Relaxed point defects in Cd2Si2As3P (C2)

Each is one defect in a periodic cell, named by the atoms that it adds and removes. Nearby atoms may have rearranged, and its site needn't be the most stable one. Unless it was free, the lattice is the bulk crystal's, which may come from another functional.

One P vacancy (As18Cd12P5Si12, charge +3), relaxed in r2SCAN+rVV10:
47
Lattice="-3.367 8.7905 -5.1441 3.367 8.7905 5.1441 5.4591 0 -10.2853" pbc="T T T"
As 3.22 7.271 -11.786
As 3.213 13.143 -11.729
Cd 1.249 8.501 -10.727
As 5.447 4.114 -10.276
Cd 3.674 11.726 -9.57
Cd 3.637 5.919 -9.542
As 1.626 10.249 -8.87
Si 6.402 3.073 -8.485
Si 5.958 8.734 -8.278
Si 5.953 14.54 -8.32
P 4.096 7.611 -7.714
P 4.096 13.426 -7.714
Si 2.235 8.734 -7.149
Si 2.239 14.539 -7.107
Si 1.794 3.07 -6.941
As 0.492 7.237 -6.67
As 6.568 10.248 -6.556
Cd 4.553 5.918 -5.886
Cd -1.458 8.78 -5.926
Cd 4.52 11.727 -5.858
As 2.745 4.115 -5.15
As 2.684 9.966 -5.194
As 2.593 15.771 -5.142
Cd 6.946 8.504 -4.694
Cd 0.88 11.734 -4.484
Cd 0.864 5.919 -4.437
As -1.089 10.084 -3.676
As 4.98 13.141 -3.696
As -1.061 4.325 -3.633
As 4.973 7.27 -3.642
Si 3.153 8.722 -3.269
Si 3.163 2.839 -3.207
Si 3.145 14.558 -3.212
P 1.366 1.683 -2.571
P 1.367 7.571 -2.572
P 1.368 13.342 -2.571
Si -0.43 2.839 -1.934
Si -0.418 8.722 -1.872
Si -0.41 14.557 -1.931
As 3.793 4.326 -1.508
As 3.823 10.084 -1.465
Cd 1.867 5.92 -0.705
Cd 1.855 11.735 -0.658
As 0.141 15.772 0
As 0.051 9.967 0.053
Cd 4.192 8.778 0.784
As 2.243 7.237 1.529

One P vacancy (As18Cd12P5Si12, charge -3), loosely relaxed in r2SCAN+rVV10:
47
Lattice="-3.367 8.7905 -5.1441 3.367 8.7905 5.1441 5.4591 0 -10.2853" pbc="T T T"
As 3.176 7.297 -11.737
Cd 1.023 9.034 -11.513
As 5.443 15.853 -10.274
As 5.497 4.012 -10.216
As 5.406 9.922 -10.216
Cd 3.623 5.802 -9.617
Cd 3.547 11.785 -9.62
As 1.552 10.144 -8.985
As 1.635 4.331 -8.725
Si 5.939 14.605 -8.336
Si 5.666 2.613 -8.214
Si 5.937 8.703 -8.24
P 4.097 7.512 -7.714
P 4.096 13.435 -7.713
Si 2.529 2.617 -7.201
Si 2.256 8.703 -7.19
Si 2.254 14.605 -7.086
As 6.561 4.333 -6.7
As 0.456 7.282 -6.643
As 0.493 13.106 -6.63
As 6.638 10.144 -6.446
Cd 4.566 5.799 -5.813
Cd -1.491 8.843 -5.769
Cd 4.646 11.784 -5.806
As 2.688 4.018 -5.203
As 2.787 9.921 -5.212
As 2.765 15.858 -5.155
Cd 0.894 5.835 -4.458
Cd 0.966 11.693 -4.443
Cd 7.166 9.005 -3.94
As 5.011 7.29 -3.689
As -1.039 10.253 -3.598
Si 3.192 2.862 -3.235
Si 3.188 8.693 -3.192
Si 3.191 14.575 -3.227
P 1.367 1.697 -2.571
P 1.368 7.529 -2.568
P 1.368 13.423 -2.571
Si -0.457 2.859 -1.903
Si -0.453 8.693 -1.949
Si -0.455 14.575 -1.916
As 3.773 10.253 -1.542
Cd 1.833 5.829 -0.678
Cd 1.768 11.694 -0.697
Cd 4.231 8.838 0.626
As 2.28 7.282 1.501
As 2.24 13.105 1.494

One P vacancy (As18Cd12P5Si12, charge +1), loosely relaxed in r2SCAN+rVV10:
47
Lattice="-3.367 8.7905 -5.1441 3.367 8.7905 5.1441 5.4591 0 -10.2853" pbc="T T T"
As 3.158 13.044 -11.785
As 3.047 7.387 -11.747
Cd 1.036 9.249 -11.487
As 5.445 4.046 -10.239
As 5.468 9.944 -10.233
As 5.367 15.825 -10.25
Cd 3.585 5.882 -9.602
Cd 3.59 11.709 -9.562
As 1.559 10.155 -8.952
Si 6.002 2.724 -8.382
Si 5.959 8.708 -8.261
Si 5.904 14.6 -8.31
P 4.1 7.548 -7.715
P 4.088 13.395 -7.715
Si 2.238 8.707 -7.176
Si 2.281 14.594 -7.088
Si 2.224 2.688 -7.021
As 0.48 7.232 -6.65
As 0.452 13.14 -6.638
As 6.613 10.178 -6.5
Cd -1.551 8.721 -5.869
Cd 4.592 5.867 -5.838
Cd 4.588 11.729 -5.85
As 2.739 4.043 -5.173
As 2.729 9.936 -5.193
As 2.883 15.843 -5.183
Cd 0.889 5.859 -4.468
Cd 0.95 11.751 -4.474
Cd 7.109 9.081 -4.09
As 5.085 7.342 -3.665
As -1.003 10.122 -3.699
As -1.089 4.36 -3.622
As 5.061 13.027 -3.619
Si 3.199 2.839 -3.2
Si 3.168 8.686 -3.216
Si 3.241 14.541 -3.214
P 1.37 1.672 -2.569
P 1.354 7.495 -2.566
P 1.376 13.408 -2.571
Si -0.454 2.84 -1.931
Si -0.457 8.684 -1.91
Si -0.484 14.544 -1.932
As 3.734 10.119 -1.428
Cd 1.842 5.861 -0.667
Cd 1.794 11.764 -0.653
Cd 4.317 8.707 0.727
As 2.271 7.239 1.511

One P vacancy (As18Cd12P5Si12, charge -1), loosely relaxed in r2SCAN+rVV10:
47
Lattice="-3.367 8.7905 -5.1441 3.367 8.7905 5.1441 5.4591 0 -10.2853" pbc="T T T"
As 3.004 7.444 -11.789
Cd 0.875 9.345 -11.419
As 5.438 4.058 -10.308
As 5.386 9.92 -10.252
As 5.307 15.777 -10.289
Cd 3.552 5.876 -9.654
Cd 3.554 11.759 -9.619
As 1.573 10.175 -8.884
As 1.742 4.185 -8.653
Si 5.874 2.512 -8.525
Si 5.933 8.692 -8.291
Si 5.882 14.61 -8.322
P 4.1 7.506 -7.714
P 4.095 13.379 -7.71
Si 2.265 8.693 -7.146
Si 2.312 14.611 -7.087
Si 2.305 2.534 -6.881
As 6.447 4.181 -6.763
As 0.476 7.244 -6.639
As 6.608 10.186 -6.561
As 0.491 13.18 -6.619
Cd -1.582 8.701 -5.859
Cd 4.632 5.871 -5.774
Cd 4.629 11.762 -5.792
As 2.803 9.916 -5.174
As 2.741 4.073 -5.101
As 2.926 15.798 -5.144
Cd 0.905 5.861 -4.452
Cd 1.034 11.75 -4.484
Cd 7.317 9.234 -4.113
As -0.916 10.171 -3.767
As 5.176 7.43 -3.63
Si 3.202 8.701 -3.157
Si 3.27 14.492 -3.172
Si 3.207 2.864 -3.148
P 1.368 1.687 -2.571
P 1.369 7.51 -2.561
P 1.368 13.413 -2.571
Si -0.467 2.865 -1.989
Si -0.469 8.698 -1.98
Si -0.539 14.483 -1.974
As 3.644 10.174 -1.367
Cd 1.822 5.845 -0.672
Cd 1.696 11.756 -0.651
Cd 4.342 8.693 0.712
As 2.273 7.248 1.5
As 2.244 13.183 1.486

One P vacancy (As18Cd12P5Si12, charge -2, atomic moments summing to 0.5 μB), loosely relaxed in r2SCAN+rVV10:
47
Lattice="-3.367 8.7905 -5.1441 3.367 8.7905 5.1441 5.4591 0 -10.2853" pbc="T T T"
As 3.043 7.41 -11.771
Cd 0.872 9.271 -11.5
As 5.451 4.049 -10.292
As 5.367 15.793 -10.297
As 5.373 9.916 -10.245
Cd 3.572 5.864 -9.65
Cd 3.537 11.776 -9.63
As 1.56 10.158 -8.926
As 1.728 4.216 -8.661
Si 5.771 2.54 -8.439
Si 5.936 8.692 -8.287
Si 5.895 14.612 -8.327
P 4.102 7.507 -7.709
P 4.094 13.394 -7.71
Si 2.263 8.699 -7.162
Si 2.294 14.609 -7.082
Si 2.382 2.565 -6.924
As 6.502 4.231 -6.766
As 0.472 7.252 -6.64
As 0.492 13.159 -6.607
As 6.619 10.162 -6.536
Cd 4.635 5.842 -5.782
Cd -1.55 8.746 -5.834
Cd 4.645 11.766 -5.793
As 2.8 9.917 -5.184
As 2.719 4.082 -5.101
As 2.895 15.803 -5.138
Cd 1.007 11.724 -4.464
Cd 0.892 5.865 -4.44
Cd 7.306 9.15 -4.075
As -0.98 10.206 -3.72
As 5.123 7.382 -3.649
Si 3.21 2.866 -3.164
Si 3.203 8.697 -3.165
Si 3.257 14.499 -3.183
P 1.368 1.698 -2.571
P 1.363 7.533 -2.56
P 1.379 13.405 -2.568
Si -0.471 2.864 -1.968
Si -0.478 8.7 -1.979
Si -0.497 14.509 -1.954
As 3.689 10.198 -1.409
Cd 1.819 5.846 -0.679
Cd 1.708 11.724 -0.66
Cd 4.326 8.729 0.69
As 2.286 7.257 1.497
As 2.235 13.161 1.484

One P vacancy (As18Cd12P5Si12, charge -4, atomic moments summing to 0.5 μB), loosely relaxed in r2SCAN+rVV10:
47
Lattice="-3.367 8.7905 -5.1441 3.367 8.7905 5.1441 5.4591 0 -10.2853" pbc="T T T"
As 3.091 7.349 -11.794
Cd 1.001 9.104 -11.323
As 5.372 4.026 -10.261
As 5.404 9.92 -10.333
As 5.411 15.852 -10.285
Cd 3.542 11.802 -9.708
Cd 3.485 5.845 -9.643
As 1.626 10.161 -8.823
As 1.684 4.256 -8.596
Si 5.137 2.478 -8.355
Si 5.905 8.715 -8.355
Si 5.902 14.6 -8.355
P 4.096 7.523 -7.714
P 4.097 13.388 -7.713
Si 3.044 2.483 -7.071
Si 2.288 8.716 -7.073
Si 2.292 14.599 -7.07
As 6.509 4.255 -6.832
As 0.459 7.282 -6.637
As 6.568 10.161 -6.606
As 0.5 13.13 -6.571
Cd 4.711 5.845 -5.785
Cd -1.499 8.843 -5.769
Cd 4.651 11.801 -5.72
As 2.822 4.028 -5.163
As 2.789 9.92 -5.093
As 2.786 15.853 -5.142
Cd 0.945 5.799 -4.506
Cd 0.89 11.67 -4.368
Cd 7.191 9.099 -4.108
As 5.103 7.347 -3.632
As -1.214 10.282 -3.607
Si 3.236 2.873 -3.171
Si 3.251 14.548 -3.229
Si 3.221 8.693 -3.083
P 1.367 1.718 -2.571
P 1.368 7.481 -2.571
P 1.367 13.473 -2.571
Si -0.485 8.693 -2.058
Si -0.501 2.875 -1.97
Si -0.518 14.548 -1.911
As 3.947 10.282 -1.532
Cd 1.841 11.671 -0.774
Cd 1.788 5.799 -0.635
Cd 4.235 8.841 0.629
As 2.234 13.13 1.43
As 2.276 7.281 1.495

One As vacancy (As17Cd12P6Si12, charge +3), relaxed in r2SCAN+rVV10:
47
Lattice="-3.367 8.7905 -5.1441 3.367 8.7905 5.1441 5.4591 0 -10.2853" pbc="T T T"
Si 2.649 11.414 -12.953
As 3.265 7.211 -11.798
Cd 1.227 8.722 -11.035
Cd 3.588 11.708 -9.584
Cd 3.4 6.085 -9.492
As 1.606 10.177 -8.857
Si 5.89 8.71 -8.348
Si 5.863 14.54 -8.339
P 4.058 1.674 -7.774
P 4.048 13.395 -7.729
P 4.084 7.604 -7.636
Si 2.259 2.84 -7.057
Si 2.24 8.767 -7.087
Si 2.218 14.553 -7.089
As 0.465 7.297 -6.666
As 6.568 10.207 -6.654
As 6.515 4.455 -6.601
As 0.419 13.071 -6.617
Cd 4.557 11.735 -5.884
Cd 4.485 5.922 -5.767
Cd -1.547 8.738 -5.795
As 2.728 4.086 -5.148
As 2.731 10.005 -5.147
As 2.731 15.782 -5.148
Cd 0.969 5.922 -4.528
Cd 7.007 8.737 -4.499
Cd 0.904 11.735 -4.413
As -1.06 4.449 -3.704
As 5.042 13.07 -3.678
As 4.996 7.295 -3.63
As -1.105 10.206 -3.639
Si 3.201 2.841 -3.238
Si 3.222 8.766 -3.208
Si 3.244 14.553 -3.206
P 1.379 7.601 -2.658
P 1.413 13.396 -2.568
P 1.403 1.676 -2.518
Si -0.402 14.541 -1.956
Si -0.427 8.708 -1.947
As 3.855 10.176 -1.438
Cd 2.062 6.085 -0.8
Cd 1.866 11.701 -0.72
As -0.003 9.955 -0.005
As 0.001 15.772 -0.005
Cd 4.237 8.724 0.74
As 2.198 7.214 1.504
Si 2.812 11.415 2.659

One As vacancy (As17Cd12P6Si12, charge -3), loosely relaxed in r2SCAN+rVV10:
47
Lattice="-3.367 8.7905 -5.1441 3.367 8.7905 5.1441 5.4591 0 -10.2853" pbc="T T T"
As 3.211 7.316 -11.753
Cd 1.224 8.906 -10.975
As 5.3 10.035 -10.24
Cd 3.506 12.289 -10.062
Cd 3.719 5.87 -9.607
As 1.683 4.342 -8.793
As 1.841 10.27 -8.794
Si 5.912 8.674 -8.336
Si 5.933 14.613 -8.316
Si 5.788 3.226 -8.055
P 4.043 1.695 -7.785
P 4.128 13.425 -7.705
P 4.198 7.405 -7.576
Si 2.22 2.779 -7.09
Si 2.329 8.642 -7.1
Si 2.289 14.594 -7.129
As 0.468 13.144 -6.655
As 0.438 7.315 -6.625
As 6.584 10.172 -6.638
Cd 4.974 5.225 -5.98
Cd 4.595 11.722 -5.848
Cd -1.551 8.909 -5.674
As 2.674 4.034 -5.15
As 2.722 9.932 -5.155
As 2.765 15.852 -5.171
Cd 0.87 5.871 -4.458
Cd 6.959 8.699 -4.445
Cd 0.866 11.734 -4.45
As 4.916 7.133 -3.811
As -1.211 10.417 -3.498
Si 3.253 2.792 -3.211
Si 3.202 8.66 -3.214
Si 3.244 14.585 -3.215
P 1.398 1.661 -2.566
P 1.326 7.581 -2.566
P 1.413 13.468 -2.646
Si -0.456 2.85 -2.002
Si -0.481 8.812 -1.94
Si -0.592 14.244 -1.832
As 3.778 10.14 -1.475
Cd 1.765 11.719 -0.787
Cd 1.802 5.879 -0.663
As 0.016 4.025 -0.029
As 0.056 15.785 -0.027
Cd 4.208 8.729 0.746
As 2.24 13.116 1.431
As 2.247 7.179 1.591

One As vacancy (As17Cd12P6Si12, charge +1), loosely relaxed in r2SCAN+rVV10:
47
Lattice="-3.367 8.7905 -5.1441 3.367 8.7905 5.1441 5.4591 0 -10.2853" pbc="T T T"
As 3.18 7.258 -11.766
Cd 1.162 8.789 -11.044
Cd 3.595 5.826 -9.61
Cd 3.611 11.673 -9.565
As 1.623 10.128 -8.825
Si 5.923 8.747 -8.332
Si 5.958 14.571 -8.35
Si 5.979 2.989 -8.183
P 4.082 13.421 -7.8
P 4.124 1.753 -7.703
P 4.14 7.501 -7.734
Si 2.27 2.85 -7.104
Si 2.279 8.646 -7.089
Si 2.259 14.561 -7.11
As 0.433 7.248 -6.617
As 6.571 10.216 -6.601
As 0.456 13.122 -6.637
Cd -1.52 8.849 -5.858
Cd 4.559 11.746 -5.888
Cd 4.639 5.848 -5.836
As 2.824 4.087 -5.161
As 2.737 9.944 -5.178
As 2.724 15.776 -5.144
Cd 0.863 11.678 -4.465
Cd 0.938 5.851 -4.444
Cd 7.041 8.829 -4.415
As 5.038 7.288 -3.665
As 4.945 13.115 -3.666
As -1.166 10.224 -3.618
Si 3.228 2.83 -3.196
Si 3.201 8.729 -3.215
Si 3.145 14.552 -3.176
P 1.364 1.696 -2.607
P 1.371 7.574 -2.593
P 1.265 13.396 -2.596
Si -0.478 8.704 -1.964
Si -0.442 2.856 -1.919
Si -0.564 14.551 -1.921
As 3.848 10.184 -1.475
Cd 1.815 5.881 -0.731
Cd 1.88 11.757 -0.734
As 0.031 4.108 0.047
As 0.017 9.981 -0.042
As 0 15.811 -0.002
Cd 4.252 8.751 0.693
As 2.22 7.246 1.494
As 2.301 13.117 1.49

One As vacancy (As17Cd12P6Si12, charge -1), relaxed in r2SCAN+rVV10:
47
Lattice="-3.367 8.7905 -5.1441 3.367 8.7905 5.1441 5.4591 0 -10.2853" pbc="T T T"
As 3.177 7.323 -11.71
Cd 1.185 8.893 -10.913
As 5.459 4.083 -10.254
Cd 3.883 12.382 -10.3
As 5.35 9.99 -10.233
Cd 3.604 5.859 -9.59
As 1.864 10.367 -8.848
Si 5.93 8.681 -8.289
Si 5.957 14.625 -8.278
Si 5.653 3.034 -8.099
P 4.084 13.417 -7.85
P 3.944 1.602 -7.773
P 4.164 7.458 -7.623
Si 2.252 14.573 -7.172
Si 2.166 2.76 -7.08
Si 2.32 8.716 -7.143
As 0.454 7.352 -6.664
As 6.564 10.187 -6.593
As 0.454 13.134 -6.62
Cd 4.915 5.214 -6.347
Cd 4.531 11.737 -5.929
Cd -1.43 9.012 -5.689
As 2.766 4.06 -5.179
As 2.679 9.961 -5.159
As 2.75 15.801 -5.187
Cd 0.907 5.877 -4.5
Cd 6.879 8.647 -4.454
Cd 0.861 11.79 -4.382
As 4.878 7.041 -3.891
As 4.954 13.092 -3.661
As -1.21 10.438 -3.445
Si 3.196 8.636 -3.269
Si 3.257 2.812 -3.205
Si 3.195 14.593 -3.199
P 1.385 1.673 -2.589
P 1.315 7.571 -2.588
P 1.404 13.433 -2.477
Si -0.45 2.844 -1.931
Si -0.492 8.781 -1.922
Si -0.459 14.437 -1.621
As 3.799 10.035 -1.459
Cd 1.821 5.902 -0.672
Cd 1.862 11.629 -0.682
As 0.161 15.934 0.092
Cd 4.207 8.648 0.795
As 2.279 13.121 1.493
As 2.214 7.101 1.664

One As vacancy (As17Cd12P6Si12, charge +2, atomic moments summing to 0.4 μB), loosely relaxed in r2SCAN+rVV10:
47
Lattice="-3.367 8.7905 -5.1441 3.367 8.7905 5.1441 5.4591 0 -10.2853" pbc="T T T"
Si 2.648 11.423 -12.987
As 3.269 7.204 -11.802
Cd 1.234 8.704 -11.031
As 5.451 9.959 -10.292
Cd 3.465 6.082 -9.492
Cd 3.595 11.704 -9.539
As 1.604 10.165 -8.856
Si 5.914 14.533 -8.368
Si 5.95 8.759 -8.329
P 4.061 1.673 -7.757
P 4.065 13.42 -7.721
P 4.131 7.631 -7.638
Si 2.26 2.852 -7.059
Si 2.25 8.748 -7.093
Si 2.218 14.559 -7.092
As 0.483 7.267 -6.659
As 6.542 4.432 -6.584
As 6.613 10.231 -6.607
As 0.417 13.071 -6.623
Cd -1.531 8.779 -5.901
Cd 4.578 11.709 -5.895
Cd 4.484 5.895 -5.797
As 2.715 10 -5.157
As 2.709 15.799 -5.155
As 2.709 4.092 -5.134
Cd 0.834 5.856 -4.492
Cd 6.986 8.739 -4.502
Cd 0.871 11.722 -4.419
As 4.994 7.272 -3.653
As -1.128 10.176 -3.662
As 5.064 13.081 -3.698
Si 3.183 2.813 -3.225
Si 3.22 8.743 -3.234
Si 3.254 14.56 -3.228
P 1.365 7.593 -2.679
P 1.352 1.691 -2.59
P 1.418 13.401 -2.596
Si -0.446 2.9 -2.016
Si -0.392 14.551 -1.959
Si -0.431 8.705 -1.946
As 3.851 10.172 -1.477
Cd 1.992 6.036 -0.819
Cd 1.85 11.679 -0.768
As 0.022 15.799 -0.017
Cd 4.203 8.748 0.717
As 2.234 13.111 1.409
As 2.19 7.197 1.481

One As vacancy (As17Cd12P6Si12, charge -2, atomic moments summing to 0.5 μB), relaxed in r2SCAN+rVV10:
47
Lattice="-3.367 8.7905 -5.1441 3.367 8.7905 5.1441 5.4591 0 -10.2853" pbc="T T T"
As 3.195 7.325 -11.704
Cd 1.209 8.911 -10.921
Cd 3.728 12.417 -10.258
As 5.325 10.026 -10.227
Cd 3.653 5.856 -9.579
As 1.877 10.344 -8.814
Si 5.915 8.679 -8.307
Si 5.958 14.631 -8.275
Si 5.651 3.078 -8.116
P 3.955 1.605 -7.788
P 4.109 13.425 -7.803
P 4.182 7.43 -7.589
Si 2.268 14.583 -7.164
Si 2.175 2.757 -7.082
Si 2.327 8.683 -7.121
As 0.455 7.327 -6.651
As 6.573 10.175 -6.608
As 0.458 13.14 -6.637
Cd 4.96 5.169 -6.249
Cd 4.544 11.728 -5.914
Cd -1.443 8.995 -5.684
As 2.731 4.054 -5.185
As 2.684 9.954 -5.15
As 2.763 15.826 -5.189
Cd 0.902 5.87 -4.481
Cd 6.882 8.632 -4.461
Cd 0.851 11.776 -4.407
As 4.857 7.058 -3.869
As 4.997 13.094 -3.663
As -1.219 10.439 -3.451
Si 3.261 2.81 -3.22
Si 3.189 8.644 -3.238
Si 3.229 14.589 -3.218
P 1.398 1.663 -2.592
P 1.308 7.574 -2.571
P 1.422 13.457 -2.551
Si -0.451 2.835 -1.972
Si -0.489 8.802 -1.913
Si -0.456 14.38 -1.655
As 3.774 10.076 -1.456
Cd 1.814 5.892 -0.655
Cd 1.823 11.684 -0.716
As -0.004 4.048 -0.012
As 0.153 15.905 0.067
Cd 4.2 8.661 0.778
As 2.269 13.128 1.475
As 2.22 7.119 1.661

One As vacancy (As17Cd12P6Si12, charge -4, atomic moments summing to 0.5 μB), loosely relaxed in r2SCAN+rVV10:
47
Lattice="-3.367 8.7905 -5.1441 3.367 8.7905 5.1441 5.4591 0 -10.2853" pbc="T T T"
Si 3.283 12.802 -12.178
As 3.184 7.274 -11.805
Cd 1.152 8.893 -11.13
As 5.37 9.845 -10.275
Cd 3.578 11.871 -9.836
Cd 3.767 5.735 -9.697
As 1.66 4.319 -8.77
As 1.663 10.207 -8.843
Si 5.9 14.596 -8.391
Si 5.926 8.642 -8.346
P 4.112 1.84 -7.753
P 4.094 13.378 -7.755
P 4.097 7.459 -7.729
Si 2.221 2.681 -7.107
Si 2.293 8.681 -7.145
Si 2.256 14.54 -7.141
As 0.406 7.333 -6.68
As 6.614 10.18 -6.681
As 0.459 13.099 -6.629
Cd 4.791 5.537 -6.048
Cd 4.628 11.716 -5.843
Cd -1.527 8.978 -5.626
As 2.698 4.036 -5.192
As 2.755 9.911 -5.176
As 2.748 15.81 -5.199
Cd 0.853 5.831 -4.543
Cd 6.96 8.868 -4.354
Cd 0.803 11.592 -4.436
As 4.968 7.147 -3.791
As -1.293 10.425 -3.395
Si 3.186 2.823 -3.217
Si 3.184 8.609 -3.237
Si 3.217 14.563 -3.241
P 1.39 13.428 -2.66
P 1.344 1.686 -2.578
P 1.359 7.46 -2.615
Si -0.448 2.962 -1.959
Si -0.446 8.719 -2.046
Si -0.526 14.437 -1.965
As 3.685 10.139 -1.51
Cd 1.652 11.676 -0.785
Cd 1.675 5.744 -0.709
As -0.022 15.837 -0.051
As 0.078 3.862 0.117
Cd 4.235 8.775 0.692
As 2.19 13.101 1.369
As 2.275 7.209 1.463

One Cd vacancy (As18Cd11P6Si12, charge -2), loosely relaxed in r2SCAN+rVV10:
47
Lattice="-3.367 8.7905 -5.1441 3.367 8.7905 5.1441 5.4591 0 -10.2853" pbc="T T T"
As 2.924 7.457 -11.803
As 3.204 13.131 -11.775
As 5.398 4.12 -10.285
As 5.433 9.944 -10.292
As 5.446 15.8 -10.272
Cd 3.525 5.988 -9.717
Cd 3.464 11.623 -9.587
As 1.481 10.004 -9.008
Si 5.867 2.857 -8.332
Si 5.947 8.707 -8.34
Si 5.912 14.582 -8.29
P 4.067 13.369 -7.767
P 4.098 7.559 -7.726
P 4.185 1.654 -7.497
Si 2.237 8.742 -7.153
Si 2.33 2.84 -7.099
Si 2.295 14.571 -7.038
As 0.476 7.251 -6.618
As 6.595 10.164 -6.582
As 0.469 13.129 -6.632
Cd 4.574 5.875 -5.841
Cd -1.528 8.796 -5.846
Cd 4.595 11.735 -5.847
As 2.735 9.943 -5.162
As 3.025 15.855 -5.192
As 2.719 4.101 -5.127
Cd 0.878 5.867 -4.424
Cd 0.901 11.734 -4.448
Cd 7.041 8.854 -4.278
As -1.109 10.237 -3.671
As 5.011 7.263 -3.642
As 5.018 13.129 -3.648
Si 3.257 2.816 -3.208
Si 3.198 8.708 -3.187
Si 3.195 14.58 -3.225
P 1.376 1.712 -2.584
P 1.34 7.57 -2.556
P 1.377 13.42 -2.561
Si -0.551 8.68 -1.962
Si -0.461 14.577 -1.954
Si -0.462 2.85 -1.947
As 3.856 10.2 -1.477
Cd 1.829 5.855 -0.692
Cd 1.84 11.701 -0.693
Cd 4.458 8.73 0.659
As 2.335 7.294 1.465
As 2.245 13.127 1.494

One Si vacancy (As18Cd12P6Si11, charge -4), loosely relaxed in r2SCAN+rVV10:
47
Lattice="-3.367 8.7905 -5.1441 3.367 8.7905 5.1441 5.4591 0 -10.2853" pbc="T T T"
As 3.215 7.255 -11.744
Cd 1.181 8.904 -11.128
As 5.355 9.884 -10.315
As 5.547 3.827 -10.127
Cd 3.567 11.884 -9.777
Cd 3.793 5.722 -9.642
As 1.664 10.219 -8.828
As 1.642 4.343 -8.745
Si 5.922 8.716 -8.348
Si 5.924 14.613 -8.343
P 4.163 1.908 -7.712
P 4.118 7.508 -7.712
P 4.103 13.411 -7.726
Si 2.253 2.731 -7.072
Si 2.306 8.702 -7.121
Si 2.271 14.562 -7.083
As 6.588 4.244 -6.94
As 6.604 10.218 -6.655
As 0.453 7.314 -6.644
As 0.483 13.109 -6.583
Cd 4.765 5.754 -5.864
Cd 4.619 11.737 -5.813
Cd -1.408 8.968 -5.677
As 2.737 4.08 -5.151
As 2.77 15.832 -5.152
As 2.748 9.928 -5.14
Cd 0.886 5.851 -4.476
Cd 0.757 11.595 -4.369
Cd 7.035 8.947 -4.32
As 5.036 7.259 -3.671
As -1.306 10.303 -3.46
Si 3.207 2.855 -3.187
Si 3.198 8.652 -3.186
Si 3.186 14.571 -3.192
P 1.362 1.718 -2.576
P 1.314 13.485 -2.604
P 1.416 7.453 -2.539
Si -0.432 8.681 -2.078
Si -0.438 2.973 -1.935
Si -0.547 14.604 -1.856
As 3.705 10.197 -1.473
Cd 1.655 11.717 -0.766
Cd 1.696 5.727 -0.629
As 0.047 15.915 0.024
Cd 4.25 8.806 0.701
As 2.215 13.125 1.397
As 2.271 7.276 1.487

One Si vacancy (As18Cd12P6Si11, charge -3, atomic moments summing to 0.5 μB), loosely relaxed in r2SCAN+rVV10:
47
Lattice="-3.367 8.7905 -5.1441 3.367 8.7905 5.1441 5.4591 0 -10.2853" pbc="T T T"
As 3.253 12.943 -12.095
As 3.208 7.271 -11.745
Cd 1.175 8.902 -11.13
As 5.37 9.917 -10.26
As 5.464 15.885 -10.267
As 5.549 3.821 -10.124
Cd 3.797 5.726 -9.656
Cd 3.563 11.877 -9.731
As 1.662 10.197 -8.829
As 1.655 4.35 -8.747
Si 5.932 8.703 -8.32
Si 5.928 14.612 -8.34
P 4.178 1.912 -7.716
P 4.126 7.485 -7.714
P 4.102 13.419 -7.721
Si 2.26 2.736 -7.085
Si 2.306 8.687 -7.112
Si 2.266 14.574 -7.087
As 0.443 7.321 -6.622
As 6.6 10.222 -6.639
As 0.459 13.135 -6.602
Cd 4.715 5.709 -5.875
Cd 4.613 11.746 -5.812
Cd -1.484 8.954 -5.705
As 2.767 15.836 -5.151
As 2.726 4.062 -5.147
As 2.744 9.936 -5.15
Cd 0.891 5.861 -4.461
Cd 0.798 11.639 -4.408
Cd 7.017 8.95 -4.315
As 5.03 7.246 -3.698
As -1.277 10.375 -3.466
Si 3.211 2.844 -3.18
Si 3.2 8.665 -3.198
Si 3.205 14.584 -3.191
P 1.356 1.718 -2.574
P 1.385 7.511 -2.553
P 1.36 13.451 -2.605
Si -0.452 8.74 -2.007
Si -0.44 2.972 -1.932
Si -0.506 14.558 -1.905
As 3.73 10.186 -1.475
Cd 1.662 5.749 -0.667
Cd 1.697 11.706 -0.746
Cd 4.25 8.792 0.704
As 2.226 13.13 1.407
As 2.264 7.256 1.474

One interstitial P atom (As18Cd12P7Si12, charge +1), loosely relaxed in r2SCAN+rVV10:
49
Lattice="-3.367 8.7905 -5.1441 3.367 8.7905 5.1441 5.4591 0 -10.2853" pbc="T T T"
As 3.168 7.23 -11.774
Cd 1.193 8.779 -10.988
As 5.443 4.087 -10.291
As 5.437 9.905 -10.29
Cd 3.565 11.667 -9.655
Cd 3.562 5.808 -9.587
As 1.54 10.19 -8.807
Si 5.871 8.664 -8.35
Si 5.84 2.926 -8.276
Si 5.927 14.509 -8.302
P 3.978 7.563 -7.774
P 4.056 13.393 -7.794
P 4.093 1.664 -7.712
Si 2.239 2.795 -7.142
Si 2.144 8.694 -7.098
Si 2.276 14.583 -7.128
P -1.627 7.615 -6.691
As 6.596 10.119 -6.652
As 6.46 4.413 -6.587
As 0.558 6.896 -6.642
Cd 4.549 11.597 -6.019
Cd 4.554 6.027 -5.86
Cd -1.363 9.828 -5.705
As 2.787 4.164 -5.295
As 2.681 9.909 -5.168
As 2.747 15.763 -5.155
Cd 0.939 11.763 -4.561
Cd 7.126 8.789 -4.47
Cd 0.898 5.706 -4.278
As 4.995 12.933 -3.82
As 5.06 7.325 -3.668
Si 3.208 2.988 -3.331
As -1.04 10.44 -3.329
Si 3.224 14.361 -3.322
Si 3.219 8.72 -3.189
P 1.326 1.942 -2.793
P 1.363 7.555 -2.614
P 1.366 13.31 -2.621
Si -0.524 2.888 -1.977
Si -0.485 14.469 -2.022
Si -0.478 8.646 -1.933
As 3.814 4.394 -1.561
As 3.862 10.124 -1.416
Cd 1.833 11.633 -0.764
Cd 1.807 5.87 -0.729
As 0.092 15.686 -0.053
Cd 4.264 8.692 0.824
As 2.18 13.062 1.437
As 2.192 7.214 1.465
